Relaxed point defects in SrSmSbS4 (Pnma)

Each is one defect in a periodic cell, named by the atoms that it adds and removes. Nearby atoms may have rearranged, and its site needn't be the most stable one. Unless it was free, the lattice is the bulk crystal's, which may come from another functional.

S in place of one Sm atom (S49Sb12Sm11Sr12, charge -1), loosely relaxed in r2SCAN+rVV10:
84
Lattice="11.5226 0 0 0 12.1531 0 0 0 14.4443" pbc="T T T"
S 2.056 3.048 0.066
S 2.026 7.037 0.052
S 2.058 11.154 0.079
S 5.167 3.051 1.306
S 5.162 7.1 1.315
S 5.167 11.149 1.307
Sm 7.044 1.026 1.381
Sm 7.061 5.069 1.368
Sm 7.059 9.127 1.369
Sb 10.748 2.987 1.568
Sb 10.722 7.101 1.574
Sb 10.754 11.212 1.572
Sr 3.088 5.07 2.201
Sr 3.068 9.121 2.173
Sr 3.069 1.034 2.286
S 8.537 3.053 2.77
S 8.523 7.098 2.797
S 8.538 11.158 2.77
S 0.061 1.021 3.022
S 0.093 5.062 3.025
S 0.097 9.164 3.035
S 5.907 1.025 4.145
S 5.913 5.065 4.176
S 5.929 9.134 4.162
S 2.77 3.088 4.394
S 2.752 7.127 4.432
S 2.82 11.111 4.367
Sr 9.016 1.046 5.017
Sr 8.893 5.074 5.047
Sr 8.895 9.128 5.034
Sb 4.934 3.11 5.527
Sb 5.019 11.095 5.495
Sb 4.918 7.085 5.688
Sm 1.267 5.012 5.825
S 10.906 3.097 5.933
S 10.979 7.137 5.904
Sm 1.301 9.267 5.879
S 10.856 11.134 5.957
S 1.714 0.35 6.815
S 7.828 7.094 7.142
S 7.785 3.016 7.172
S 7.772 11.156 7.176
S 3.737 5.125 7.289
S 3.767 9.054 7.322
S 3.639 1.063 7.399
Sm 10.219 3.09 8.535
S 0.655 0.974 8.576
S 0.616 5.08 8.56
Sm 10.249 7.095 8.592
S 0.61 9.118 8.59
Sm 10.186 11.078 8.598
Sb 6.577 1.001 8.745
Sb 6.545 5.045 8.791
Sb 6.534 9.112 8.795
Sr 2.668 3.095 9.433
Sr 2.674 7.097 9.405
Sr 2.724 11.087 9.39
S 8.759 1.02 9.975
S 8.764 5.066 10.004
S 8.751 9.099 10.024
S 5.661 3.04 10.26
S 5.648 7.081 10.274
S 5.688 11.136 10.275
S 11.44 2.974 11.324
S 11.419 7.1 11.406
S 11.391 11.148 11.411
S 2.986 1.009 11.631
S 2.995 5.073 11.647
S 2.977 9.115 11.664
Sr 8.437 3.05 12.244
Sr 8.417 7.091 12.252
Sr 8.414 11.137 12.259
Sb 0.793 1.01 12.87
Sb 0.793 5.07 12.87
Sb 0.755 9.126 12.869
S 6.351 1.022 13.108
Sm 4.467 3.036 13.056
S 6.344 5.063 13.113
Sm 4.47 7.092 13.051
S 6.333 9.122 13.114
Sm 4.462 11.154 13.058
S 9.443 1.036 14.321
S 9.459 5.117 14.324
S 9.441 9.085 14.319

S in place of one Sm atom (S49Sb12Sm11Sr12, charge -3), loosely relaxed in r2SCAN+rVV10:
84
Lattice="11.5226 0 0 0 12.1531 0 0 0 14.4443" pbc="T T T"
S 2.058 3.009 0.07
S 2.082 7.028 0.104
S 2.063 11.198 0.067
S 5.167 3.047 1.299
S 5.173 7.109 1.302
Sm 7.056 9.122 1.341
S 5.161 11.146 1.276
Sm 7.034 1.013 1.363
Sm 7.057 5.074 1.369
Sb 10.76 7.081 1.517
Sb 10.731 2.958 1.552
Sb 10.743 11.178 1.557
Sr 3.089 9.116 2.182
Sr 3.069 1.049 2.293
Sr 3.123 5.077 2.253
S 8.559 7.081 2.733
S 8.519 11.137 2.736
S 8.524 3.037 2.764
S 0.038 0.99 3.013
S 0.097 5.062 2.998
S 0.108 9.165 2.978
S 5.894 1.007 4.141
S 5.911 5.167 4.11
S 5.846 9.137 4.126
S 2.798 11.12 4.31
S 2.766 3.069 4.437
S 2.718 7.157 4.444
Sr 8.965 1.016 5.034
Sr 8.871 5.069 5.033
Sr 8.706 8.99 5.009
Sb 4.941 3.096 5.606
Sb 4.94 7.12 5.608
Sb 4.937 11.184 5.557
Sm 1.251 5.022 5.822
S 10.864 3.111 5.917
S 10.964 7.14 5.862
Sm 1.198 9.443 5.894
S 10.465 10.912 5.917
S 1.624 0.13 6.721
S 7.808 7.057 7.112
S 7.772 2.898 7.196
S 3.732 5.067 7.291
S 3.757 9.064 7.33
S 7.591 11.292 7.261
S 4.341 1.214 7.55
S 0.666 0.916 8.439
S 0.609 5.078 8.55
Sm 10.228 7.1 8.538
Sm 10.245 3.03 8.557
S 0.581 9.117 8.606
Sm 10.159 11.11 8.607
Sb 6.561 1.113 8.762
Sb 6.491 5.105 8.847
Sb 6.458 9.2 8.807
Sr 2.759 11.155 9.243
Sr 2.725 3.059 9.352
Sr 2.652 7.104 9.374
S 8.765 5.078 9.981
S 8.725 9.098 10
S 9.044 1.023 10.106
S 5.622 7.081 10.282
S 5.624 11.051 10.316
S 5.638 3.212 10.356
S 11.487 3.054 11.349
S 11.407 7.096 11.409
S 11.411 11.086 11.444
S 2.984 1.013 11.603
S 2.971 5.077 11.639
S 2.958 9.109 11.642
Sr 8.429 3.047 12.196
Sr 8.404 7.089 12.224
Sr 8.417 11.155 12.215
Sb 0.808 1.007 12.866
Sb 0.781 5.059 12.858
Sb 0.756 9.124 12.86
Sm 4.46 3.053 13.042
Sm 4.451 11.14 13.022
S 6.334 1.022 13.083
S 6.341 5.081 13.137
Sm 4.45 7.09 13.054
S 6.327 9.111 13.104
S 9.424 1.07 14.312
S 9.446 5.097 14.306
S 9.422 9.072 14.286

S in place of one Sm atom (S49Sb12Sm11Sr12, charge -2, atomic moments summing to 0.7 μB), loosely relaxed in r2SCAN+rVV10:
84
Lattice="11.5226 0 0 0 12.1531 0 0 0 14.4443" pbc="T T T"
S 2.062 3.016 0.068
S 2.062 7.03 0.083
S 2.063 11.173 0.076
S 5.169 3.052 1.301
S 5.17 7.098 1.307
S 5.168 11.142 1.297
Sm 7.039 1.018 1.378
Sm 7.063 5.074 1.371
Sm 7.061 9.119 1.363
Sb 10.744 7.078 1.544
Sb 10.739 2.963 1.562
Sb 10.752 11.188 1.575
Sr 3.103 5.073 2.229
Sr 3.082 9.118 2.185
Sr 3.076 1.037 2.298
S 8.532 3.046 2.771
S 8.55 7.091 2.773
S 8.53 11.149 2.768
S 0.048 1.007 3.026
S 0.096 5.062 3.019
S 0.101 9.171 3.019
S 5.895 1.023 4.142
S 5.91 5.117 4.143
S 5.901 9.102 4.144
S 2.757 3.077 4.413
S 2.749 7.143 4.447
S 2.803 11.118 4.358
Sr 8.975 1.043 5.032
Sr 8.882 5.082 5.036
Sr 8.825 9.077 5.025
Sb 4.927 3.103 5.567
Sb 4.965 7.111 5.626
Sb 4.976 11.15 5.551
Sm 1.264 5.012 5.831
S 10.865 3.115 5.941
S 10.986 7.145 5.885
Sm 1.276 9.326 5.895
S 10.697 11.055 5.945
S 1.589 0.272 6.754
S 7.839 7.081 7.114
S 7.746 2.934 7.185
S 7.689 11.23 7.211
S 3.731 5.07 7.303
S 3.763 9.084 7.322
S 4.154 1.062 7.536
S 0.679 0.959 8.523
Sm 10.211 3.056 8.563
S 0.61 5.069 8.561
Sm 10.246 7.095 8.567
S 0.595 9.127 8.6
Sm 10.166 11.111 8.631
Sb 6.54 1.058 8.735
Sb 6.511 5.081 8.818
Sb 6.492 9.157 8.814
Sr 2.752 11.123 9.312
Sr 2.729 3.064 9.368
Sr 2.658 7.098 9.387
S 8.761 5.077 9.989
S 8.741 9.099 10.011
S 8.916 1.022 10.057
S 5.665 3.135 10.311
S 5.628 7.08 10.273
S 5.665 11.075 10.307
S 11.473 3.021 11.344
S 11.418 7.096 11.407
S 11.404 11.112 11.435
S 2.989 1.007 11.615
S 2.984 5.07 11.637
S 2.965 9.113 11.65
Sr 8.437 3.045 12.216
Sr 8.418 7.092 12.241
Sr 8.418 11.15 12.241
Sb 0.81 1.019 12.875
Sb 0.789 5.065 12.858
Sb 0.757 9.133 12.869
Sm 4.467 3.042 13.044
Sm 4.459 11.14 13.041
S 6.342 1.019 13.1
S 6.348 5.072 13.125
Sm 4.458 7.09 13.054
S 6.333 9.11 13.115
S 9.434 1.063 14.324
S 9.458 5.117 14.322
S 9.433 9.081 14.309

S in place of one Sb atom (S49Sb11Sm12Sr12, charge +1), relaxed in r2SCAN+rVV10:
84
Lattice="11.5226 0 0 0 12.1531 0 0 0 14.4443" pbc="T T T"
S 2.055 3.239 0.11
S 2.057 10.937 0.112
S 5.163 3.027 1.34
S 5.124 7.086 1.273
S 5.165 11.142 1.341
Sm 7.05 1.008 1.401
Sm 7.048 5.049 1.392
Sm 7.049 9.121 1.392
Sb 10.725 3.022 1.537
Sb 10.726 11.149 1.537
Sb 10.72 7.086 1.658
Sr 3.019 1.007 2.121
Sr 3.125 5.053 2.246
Sr 3.122 9.119 2.246
S 8.536 3.044 2.799
S 8.5 7.085 2.816
S 8.537 11.128 2.8
S 0.098 1.012 3.027
S 0.097 5.085 3.062
S 0.095 9.092 3.062
S 5.871 1.014 4.178
S 5.864 5.071 4.17
S 5.866 9.108 4.17
S 2.773 3.033 4.418
S 2.771 11.144 4.419
S 2.764 7.087 4.451
Sr 8.846 1.009 5.02
Sr 8.852 9.108 5.049
Sr 8.851 5.062 5.051
Sb 4.99 3.036 5.626
Sb 4.991 11.141 5.622
Sb 4.97 7.088 5.657
Sm 1.288 1.014 5.795
S 10.922 3.038 5.878
Sm 1.284 5.059 5.851
Sm 1.285 9.118 5.851
S 10.923 11.141 5.878
S 10.93 7.088 5.968
S 7.801 3.055 7.136
S 7.799 11.108 7.134
S 7.812 7.083 7.229
S 3.718 1.014 7.277
S 3.723 5.085 7.306
S 3.724 9.097 7.305
S 0.605 1.01 8.495
Sm 10.215 3.007 8.556
S 0.584 5.014 8.585
S 0.584 9.162 8.583
Sm 10.214 11.168 8.556
Sm 10.256 7.088 8.684
Sb 6.511 1.012 8.821
Sb 6.581 5.06 8.82
Sb 6.582 9.119 8.819
Sr 2.718 3.049 9.318
Sr 2.719 11.129 9.317
Sr 2.662 7.091 9.404
S 8.738 1.012 10.014
S 8.791 5.012 10.069
S 8.79 9.165 10.07
S 5.619 2.989 10.293
S 5.685 7.084 10.276
S 5.62 11.181 10.292
S 0.012 2.75 11.428
S 11.447 7.087 11.402
S 0.009 11.425 11.428
S 3.006 5.056 11.619
S 3.008 9.12 11.623
S 2.813 1.01 11.656
S 0.775 1.007 12.297
Sr 8.393 3 12.293
Sr 8.502 7.088 12.3
Sr 8.394 11.177 12.295
Sb 0.885 5.108 12.961
Sm 4.526 7.088 12.995
Sb 0.881 9.053 12.958
S 6.273 1.012 13.13
Sm 4.442 3.079 13.101
S 6.363 5.051 13.125
S 6.363 9.124 13.125
Sm 4.443 11.099 13.104
S 9.451 1.013 14.379
S 9.475 5.025 14.361
S 1.967 7.088 14.404
S 9.473 9.152 14.36

Sr in place of one S atom (S47Sb12Sm12Sr13, charge +2), loosely relaxed in r2SCAN+rVV10:
84
Lattice="11.5226 0 0 0 12.1531 0 0 0 14.4443" pbc="T T T"
S 2.033 2.958 0.038
S 2.04 11.232 0.022
S 2.019 7.113 0.169
Sm 7.065 1.001 1.284
S 5.175 3.028 1.283
S 5.172 11.128 1.27
Sm 7.045 5.067 1.377
S 5.155 7.075 1.354
Sm 7.04 9.085 1.376
Sb 10.719 3.066 1.528
Sb 10.712 11.095 1.525
Sb 10.769 7.082 1.594
Sr 3.088 1.003 2.1
Sr 3.097 5.055 2.198
Sr 3.117 9.104 2.22
S 8.516 3.03 2.741
S 8.514 11.124 2.74
S 8.55 7.073 2.763
S 0.069 1.004 2.993
S 0.106 5.039 3.032
S 0.105 9.117 3.033
S 5.912 0.989 4.079
S 5.902 5.095 4.2
S 5.908 9.024 4.194
S 2.783 2.994 4.37
S 2.771 11.166 4.38
S 2.798 7.066 4.454
Sr 8.949 1.002 4.88
Sr 8.905 5.078 4.961
Sr 8.9 9.071 4.95
Sb 5.141 7.091 5.52
Sm 1.237 0.998 5.614
Sb 4.949 2.779 5.57
Sb 4.868 11.44 5.682
Sm 1.332 9.098 5.835
S 10.955 3.035 5.893
Sm 1.342 5.043 5.852
S 10.957 7.076 5.86
S 10.953 11.125 5.902
S 7.78 7.095 6.983
S 7.919 2.899 7.094
S 7.929 11.268 7.108
S 3.617 9.376 7.414
S 3.58 4.633 7.493
S 1.039 1.027 8.389
Sb 7.121 0.987 8.482
S 0.47 5.189 8.523
Sm 10.037 7.099 8.522
S 0.503 8.991 8.526
Sr 4.126 1.205 8.571
Sm 10.304 3.087 8.597
Sm 10.337 11.092 8.613
Sb 6.361 9.123 8.744
Sb 6.366 5.066 8.765
Sr 2.688 7.074 9.331
Sr 2.357 10.815 9.731
Sr 2.231 3.394 9.844
S 8.651 5.031 9.929
S 8.65 9.171 9.932
S 8.989 1.011 10.031
S 5.466 11.097 10.135
S 5.531 3.151 10.229
S 5.605 7.096 10.194
S 11.333 3.134 11.432
S 11.394 11.066 11.396
S 11.372 7.091 11.453
S 2.994 1.028 11.566
S 2.955 5.208 11.81
S 2.957 8.992 11.768
Sr 8.415 7.094 12.211
Sr 8.413 3.08 12.253
Sr 8.455 11.105 12.264
Sb 0.809 1.002 12.933
Sb 0.722 9.038 12.945
S 6.361 1.009 13.023
Sm 4.484 3.062 13.03
Sb 0.699 5.154 12.969
Sm 4.483 11.129 13.005
S 6.352 5.091 13.103
S 6.36 9.112 13.081
Sm 4.479 7.105 13.156
S 9.516 0.998 14.291
S 9.458 5.052 14.341
S 9.461 9.11 14.345

Sr in place of one S atom (S47Sb12Sm12Sr13, charge +4), loosely relaxed in r2SCAN+rVV10:
84
Lattice="11.5226 0 0 0 12.1531 0 0 0 14.4443" pbc="T T T"
S 2.011 3.006 0.082
S 1.964 7.083 0.132
S 2.023 11.113 0.091
Sm 7.078 1.006 1.296
S 5.17 3.041 1.295
Sm 7.067 5.07 1.31
S 5.165 11.13 1.324
S 5.154 7.115 1.4
Sm 7.061 9.128 1.354
Sb 10.721 3.106 1.52
Sb 10.686 11.114 1.503
Sb 10.73 7.124 1.637
Sr 3.085 0.997 2.102
Sr 3.043 5.035 2.15
Sr 3.045 9.118 2.175
S 8.522 3.047 2.736
S 8.48 7.095 2.797
S 8.518 11.13 2.769
S 0.068 1.012 2.922
S 0.089 5.05 3.059
S 0.076 9.111 3.08
S 5.932 0.966 3.98
S 5.907 5.104 4.018
S 5.85 9.198 4.307
S 2.754 7.051 4.433
S 2.836 2.967 4.456
S 2.792 11.13 4.456
Sr 8.822 1.013 4.962
Sr 8.881 5.058 4.988
Sr 8.89 9.075 4.983
Sb 5.313 3.05 5.067
Sm 1.071 0.988 5.469
Sb 4.918 10.937 5.712
Sm 1.269 5.023 5.833
Sb 4.835 7.026 5.801
Sm 1.25 9.079 5.801
S 10.873 3.017 5.888
S 10.923 7.056 5.908
S 10.883 11.119 5.936
S 7.767 3.013 7.093
S 7.812 7.11 7.128
S 3.757 9.073 7.238
S 7.911 11.153 7.19
S 3.669 5.128 7.362
Sr 4.242 2.243 7.74
S 1.433 1.086 8.174
S 0.526 5.044 8.528
S 0.651 9.056 8.519
Sm 10.154 3.053 8.567
Sm 10.203 7.064 8.601
Sm 10.35 11.07 8.657
Sb 6.746 0.561 8.75
Sb 6.495 4.997 8.836
Sb 6.611 8.887 8.786
Sr 2.636 7.05 9.507
Sr 2.617 11 9.637
S 8.826 0.964 9.989
Sr 2.157 3.213 10.037
S 8.726 5.002 9.995
S 8.8 9.108 9.999
S 5.429 3.095 10.217
S 5.667 11.032 10.236
S 5.672 7.06 10.277
S 11.478 11.157 11.335
S 11.272 2.964 11.441
S 11.431 7.1 11.412
S 2.988 0.988 11.718
S 3.022 9.068 11.737
S 2.982 5.193 11.831
Sr 8.415 3.035 12.285
Sr 8.455 7.077 12.257
Sr 8.479 11.113 12.287
Sb 0.771 9.15 12.88
Sb 0.775 1.028 12.974
S 6.363 1.012 13.046
Sb 0.735 5.224 13.003
Sm 4.476 3.051 13.072
S 6.353 5.081 13.082
S 6.39 9.121 13.111
Sm 4.49 11.139 13.104
Sm 4.506 7.122 13.164
S 9.517 0.964 14.321
S 9.491 5.071 14.335
S 9.5 9.104 14.354

Sr in place of one S atom (S47Sb12Sm12Sr13, charge -2), loosely relaxed in r2SCAN+rVV10:
84
Lattice="11.5226 0 0 0 12.1531 0 0 0 14.4443" pbc="T T T"
S 2.374 3.108 0.137
S 2.196 7.117 0.107
S 2.373 11.148 0.195
Sm 7.246 1.032 1.114
S 5.375 2.994 1.191
S 5.248 7.09 1.214
S 5.37 11.219 1.23
Sm 7.117 5.104 1.344
Sm 7.117 9.102 1.318
Sb 10.747 7.036 1.444
Sb 10.767 11.119 1.696
Sb 10.826 2.981 1.761
Sr 3.27 9.114 2.211
Sr 3.426 1.07 2.342
Sr 3.284 5.024 2.269
S 8.519 3.024 2.747
S 8.627 7.108 2.731
S 8.498 11.171 2.756
S 0.133 5.067 2.984
S 0.155 9.17 3.001
S 11.264 0.988 3.321
S 5.957 8.976 3.995
S 5.944 5.05 4.056
S 2.596 3.025 4.302
S 2.818 7.096 4.347
S 2.784 11.144 4.392
S 5.714 1.163 4.549
Sr 8.848 5.062 4.956
Sr 8.873 9.13 4.955
Sr 8.783 1.047 5.058
Sb 5.171 6.957 5.392
Sm 1.265 1.084 5.681
S 10.979 7.082 5.738
Sb 4.946 11.078 5.733
Sm 1.406 5.056 5.763
Sm 1.313 9.113 5.768
S 10.907 3.095 5.918
S 10.932 11.143 5.893
Sb 4.448 1.67 6.629
S 7.869 7.093 6.908
S 7.807 11.284 7.117
S 7.859 2.949 7.179
S 3.716 5.175 7.331
S 3.656 9.167 7.276
S 0.616 5.153 8.44
Sm 10.204 7.084 8.407
S 0.587 9.062 8.437
S 0.872 1.046 8.464
Sb 6.6 1.116 8.549
Sm 10.275 3.129 8.592
Sb 6.443 5.109 8.613
Sm 10.255 11.11 8.561
Sb 6.453 9.074 8.702
Sr 2.679 7.12 9.315
Sr 2.777 3.247 9.36
Sr 2.765 11.039 9.363
S 8.684 5.164 9.842
S 8.697 9.062 9.827
S 9.169 1.031 10.08
S 5.679 3.223 10.135
S 5.653 10.98 10.136
S 5.644 7.096 10.157
S 11.239 10.542 11.246
S 11.253 3.669 11.278
Sr 0.334 1.026 11.421
S 3.215 1.038 11.406
S 11.501 7.11 11.476
S 3.024 5.129 11.632
S 3.012 9.114 11.631
Sr 8.444 3.134 12.099
Sr 8.44 11.089 12.1
Sr 8.475 7.115 12.156
S 6.455 1.029 12.895
Sm 4.576 3.03 12.889
Sb 0.841 5.184 12.9
Sb 0.83 9.032 12.891
Sm 4.563 11.196 12.899
S 6.425 5.104 13.048
Sm 4.522 7.113 13.005
S 6.411 9.12 13.042
S 9.513 1.038 14.064
S 9.532 5.172 14.332
S 9.528 9.122 14.339
Sb 0.927 1.048 14.418

Sr in place of one S atom (S47Sb12Sm12Sr13, charge -4), loosely relaxed in r2SCAN+rVV10:
84
Lattice="11.5226 0 0 0 12.1531 0 0 0 14.4443" pbc="T T T"
S 2.227 7.095 0.127
S 2.37 3.06 0.182
S 2.364 11.142 0.175
Sm 7.196 1.008 1.241
S 5.367 3.04 1.198
S 5.283 7.087 1.208
S 5.362 11.134 1.198
Sm 7.172 5.097 1.32
Sm 7.169 9.076 1.326
Sb 10.761 7.106 1.407
Sb 10.852 11.208 1.75
Sb 10.856 2.994 1.763
Sr 3.298 5.068 2.218
Sr 3.291 9.111 2.212
Sr 3.432 1.012 2.276
S 8.676 7.085 2.74
S 8.572 3.029 2.764
S 8.572 11.145 2.765
S 0.224 4.991 3.005
S 0.217 9.184 2.994
S 11.376 1.015 3.361
S 6.015 5.2 3.978
S 6.015 8.979 3.977
S 5.965 1.016 4.102
S 2.841 3.013 4.368
S 2.872 7.09 4.371
S 2.834 11.163 4.363
Sr 8.941 5.044 4.977
Sr 8.939 9.125 4.975
Sr 8.823 1.008 5.129
Sb 5.259 7.091 5.419
Sb 5.092 2.955 5.71
S 11.055 7.088 5.726
Sb 5.089 11.227 5.709
Sm 1.424 1.01 5.84
Sm 1.396 5.045 5.773
Sm 1.392 9.129 5.768
S 11.032 3.029 5.904
S 11.027 11.148 5.901
S 7.901 7.084 6.854
S 7.848 3.139 6.994
S 7.838 11.029 6.992
S 3.739 4.982 7.279
S 3.735 9.205 7.273
Sb 4.178 1.009 7.503
S 0.605 5.128 8.435
Sm 10.194 7.083 8.377
S 0.6 9.048 8.433
S 0.657 1.008 8.543
Sm 10.165 3.084 8.536
Sm 10.16 11.092 8.533
Sb 6.454 5.011 8.76
Sb 6.45 9.155 8.753
Sr 2.72 7.091 9.291
Sr 2.727 3.149 9.441
Sr 2.728 11.033 9.435
S 8.714 5.159 9.87
S 8.71 9.013 9.861
S 9.02 1.015 10.014
S 5.68 3.203 10.227
S 5.609 7.086 10.214
S 5.675 10.966 10.22
S 11.22 3.668 11.281
S 11.2 10.497 11.277
Sr 0.16 1.004 11.416
S 3.095 1.014 11.533
S 11.498 7.089 11.48
S 3.002 5.121 11.639
S 3 9.063 11.636
Sr 8.354 3.061 12.027
Sr 8.34 11.121 12.012
Sr 8.479 7.089 12.163
Sm 4.572 3.026 12.869
Sb 0.821 5.164 12.894
Sb 0.821 9.017 12.89
Sm 4.569 11.158 12.868
S 6.404 1.014 12.994
Sm 4.549 7.093 12.992
S 6.455 5.097 13.075
S 6.457 9.086 13.078
S 9.442 0.992 14.094
S 9.58 5.165 14.338
S 9.578 8.993 14.343
Sb 0.887 1.032 14.382

Sr in place of one S atom (S47Sb12Sm12Sr13, charge +3, atomic moments summing to 0.5 μB), loosely relaxed in r2SCAN+rVV10:
84
Lattice="11.5226 0 0 0 12.1531 0 0 0 14.4443" pbc="T T T"
S 2.034 3 0.068
S 1.988 7.076 0.13
S 2.045 11.11 0.086
Sm 7.081 1.004 1.311
S 5.176 3.034 1.295
Sm 7.076 5.049 1.317
S 5.182 11.124 1.338
S 5.155 7.072 1.374
Sm 7.055 9.091 1.381
Sb 10.721 3.118 1.518
Sb 10.679 11.123 1.496
Sb 10.748 7.121 1.619
Sr 3.088 0.999 2.097
Sr 3.06 5.028 2.172
Sr 3.084 9.1 2.187
S 8.531 3.039 2.74
S 8.514 7.065 2.778
S 8.507 11.122 2.77
S 0.065 1.012 2.937
S 0.106 5.047 3.046
S 0.098 9.102 3.049
S 5.915 1.016 4.032
S 5.931 5.095 4.058
S 5.848 9.05 4.257
S 2.826 2.96 4.448
S 2.774 11.139 4.405
S 2.767 7.043 4.456
Sr 8.833 1.013 4.959
Sr 8.9 5.055 4.99
Sr 8.87 9.055 4.965
Sb 5.275 3.086 5.197
Sm 1.09 0.968 5.506
Sb 4.952 7.224 5.676
Sm 1.257 9.077 5.785
Sb 4.832 11.217 5.789
S 10.888 3.023 5.874
Sm 1.312 4.998 5.879
S 10.941 7.048 5.892
S 10.872 11.093 5.899
S 7.78 3.021 7.068
S 7.817 7.152 7.098
S 3.755 9.198 7.225
S 7.924 11.163 7.175
S 3.578 4.848 7.544
Sr 4.141 2.031 7.822
S 1.162 1.067 8.286
S 0.465 5.082 8.545
S 0.648 9.047 8.51
Sm 10.175 3.052 8.565
Sm 10.177 7.081 8.588
Sm 10.395 11.099 8.637
Sb 6.801 0.545 8.759
Sb 6.441 4.926 8.808
Sb 6.619 8.856 8.775
Sr 2.664 7.046 9.454
Sr 2.615 10.985 9.6
S 8.868 0.959 10.017
Sr 2.174 3.3 9.971
S 8.699 5.005 9.976
S 8.801 9.122 10.003
S 5.456 3.073 10.217
S 5.663 11.044 10.241
S 5.667 7.048 10.26
S 11.285 2.991 11.449
S 11.427 7.118 11.423
S 11.475 11.143 11.351
S 3.003 1.017 11.66
S 3.026 9.077 11.719
S 2.983 5.207 11.825
Sr 8.448 7.073 12.242
Sr 8.408 3.04 12.267
Sr 8.469 11.108 12.287
Sb 0.798 1.08 12.924
Sb 0.79 9.185 12.882
Sb 0.751 5.264 13.001
S 6.364 1.013 13.071
Sm 4.484 3.06 13.059
S 6.358 5.087 13.089
Sm 4.505 7.122 13.149
S 6.382 9.12 13.128
Sm 4.49 11.149 13.094
S 9.515 0.954 14.322
S 9.488 5.055 14.329
S 9.491 9.103 14.361

Sr in place of one S atom (S47Sb12Sm12Sr13, charge +1, atomic moments summing to 0.5 μB), loosely relaxed in r2SCAN+rVV10:
84
Lattice="11.5226 0 0 0 12.1531 0 0 0 14.4443" pbc="T T T"
S 2.041 2.946 0.045
S 2.049 11.241 0.02
S 2.056 7.117 0.191
Sm 7.067 0.994 1.286
S 5.184 3.025 1.282
S 5.176 11.128 1.264
Sm 7.056 5.062 1.378
S 5.178 7.073 1.352
Sm 7.047 9.087 1.379
Sb 10.72 3.063 1.526
Sb 10.716 11.097 1.522
Sb 10.769 7.082 1.582
Sr 3.094 0.999 2.108
Sr 3.113 5.059 2.202
Sr 3.135 9.094 2.228
S 8.519 3.02 2.745
S 8.522 11.127 2.744
S 8.561 7.073 2.763
S 0.068 1.005 2.985
S 0.11 5.041 3.02
S 0.104 9.107 3.02
S 5.903 0.988 4.098
S 5.915 5.103 4.192
S 5.916 9.037 4.187
S 2.771 3.006 4.342
S 2.739 11.139 4.33
S 2.804 7.059 4.457
Sr 8.965 0.997 4.899
Sr 8.904 5.067 4.969
Sr 8.894 9.081 4.96
Sb 5.169 7.106 5.505
Sm 1.28 0.985 5.622
Sb 4.931 2.757 5.602
Sm 1.336 9.096 5.836
Sb 4.772 11.568 5.766
S 10.976 3.023 5.895
Sm 1.339 5.033 5.853
S 10.962 7.074 5.851
S 10.976 11.125 5.908
S 7.786 7.093 6.964
S 7.945 2.91 7.081
S 7.979 11.249 7.101
S 3.603 9.374 7.429
S 3.56 4.594 7.504
S 1.035 1.024 8.404
Sb 7.027 0.973 8.37
S 0.462 5.192 8.527
Sm 10.034 7.107 8.514
S 0.5 8.987 8.534
Sr 4.078 1.242 8.556
Sm 10.299 3.058 8.606
Sm 10.34 11.116 8.629
Sb 6.352 9.147 8.733
Sb 6.36 5.057 8.772
Sr 2.68 7.073 9.331
Sr 2.363 10.81 9.731
Sr 2.214 3.395 9.864
S 8.648 5.04 9.925
S 8.641 9.166 9.934
S 9.059 1.013 10.038
S 5.447 11.093 10.129
S 5.523 3.161 10.232
S 5.596 7.103 10.186
S 11.412 11.038 11.422
S 11.337 3.162 11.463
S 11.371 7.087 11.468
S 2.99 1.026 11.573
S 2.947 5.214 11.819
S 2.958 8.985 11.774
Sr 8.405 3.056 12.209
Sr 8.408 7.094 12.203
Sr 8.455 11.131 12.225
Sb 0.81 0.993 12.94
S 6.354 1.011 13.028
Sm 4.481 3.066 13.029
Sb 0.692 5.148 12.983
Sb 0.725 9.035 12.955
Sm 4.485 11.126 13.001
S 6.353 5.087 13.102
S 6.361 9.115 13.077
Sm 4.485 7.103 13.159
S 9.507 0.995 14.293
S 9.445 5.044 14.326
S 9.45 9.114 14.335
